Relaxed structures: Fm-3m SnTe(111) on P63/m Sr3GaN3(0001)

6 cells of SnTe(111) on 2 of Sr3GaN3(0001), with [11-2] along [11-20]; the film is strained by −2.7% and −2.7% in the plane and +3.3% along its normal. The learned potential PET-MAD placed the film on the substrate, for up to three pairs of terminations. DFT then relaxed up to 6 Å on each side of the interface, with the rest of the substrate held and the rest of the film rigid, and the same atoms of each slab alone.

The strained slab of Fm-3m SnTe(111) alone (42 Sn and 42 Te atoms), relaxed in r2SCAN+rVV10:
84
Lattice="7.5487 0 0 0 13.0747 0 0 0 40.32" pbc="T T F"
Sn 5.318 2.202 7.345
Sn 5.318 6.56 7.345
Sn 5.318 10.918 7.345
Te 6.718 0.022 8.78
Te 2.821 2.202 8.839
Te 6.718 4.381 8.78
Te 2.821 6.561 8.839
Te 6.718 8.739 8.78
Te 2.821 10.919 8.839
Sn 4.078 0.023 10.538
Sn 4.078 4.381 10.538
Sn 4.078 8.74 10.538
Sn 0.326 2.201 10.91
Sn 0.326 6.56 10.91
Sn 0.326 10.918 10.91
Te 1.635 0.022 12.573
Te 5.376 2.201 12.649
Te 1.635 4.381 12.573
Te 5.376 6.56 12.649
Te 1.635 8.739 12.573
Te 5.376 10.918 12.649
Sn 6.638 0.022 14.487
Sn 2.864 2.201 14.487
Sn 6.638 4.38 14.487
Sn 2.864 6.559 14.487
Sn 6.638 8.738 14.487
Sn 2.864 10.917 14.487
Te 4.122 0.022 16.377
Te 0.347 2.201 16.377
Te 4.122 4.38 16.377
Te 0.347 6.559 16.377
Te 4.122 8.738 16.377
Te 0.347 10.917 16.377
Sn 1.605 0.022 18.267
Sn 5.38 2.201 18.267
Sn 1.605 4.38 18.267
Sn 5.38 6.559 18.267
Sn 1.605 8.738 18.267
Sn 5.38 10.917 18.267
Te 6.638 0.022 20.158
Te 2.864 2.201 20.158
Te 6.638 4.38 20.158
Te 2.864 6.559 20.158
Te 6.638 8.738 20.158
Te 2.864 10.917 20.158
Sn 4.122 0.022 22.048
Sn 0.347 2.201 22.048
Sn 4.122 4.38 22.048
Sn 0.347 6.559 22.048
Sn 4.122 8.738 22.048
Sn 0.347 10.917 22.048
Te 1.605 0.022 23.938
Te 5.38 2.201 23.938
Te 1.605 4.38 23.938
Te 5.38 6.559 23.938
Te 1.605 8.738 23.938
Te 5.38 10.917 23.938
Sn 6.638 0.022 25.828
Sn 2.864 2.201 25.828
Sn 6.638 4.38 25.828
Sn 2.864 6.559 25.828
Sn 6.638 8.738 25.828
Sn 2.864 10.917 25.828
Te 4.094 0.022 27.678
Te 4.094 4.381 27.678
Te 4.094 8.739 27.678
Te 0.345 2.2 27.77
Te 0.345 6.558 27.77
Te 0.345 10.917 27.77
Sn 1.647 0.019 29.459
Sn 1.647 4.377 29.459
Sn 1.647 8.736 29.459
Sn 5.424 2.209 29.798
Sn 5.424 6.567 29.798
Sn 5.424 10.925 29.798
Te 6.623 0.026 31.514
Te 6.623 4.384 31.514
Te 6.623 8.743 31.514
Te 2.834 2.203 31.614
Te 2.834 6.561 31.614
Te 2.834 10.919 31.614
Sn 4.186 0.026 33.103
Sn 4.186 4.384 33.103
Sn 4.186 8.742 33.103
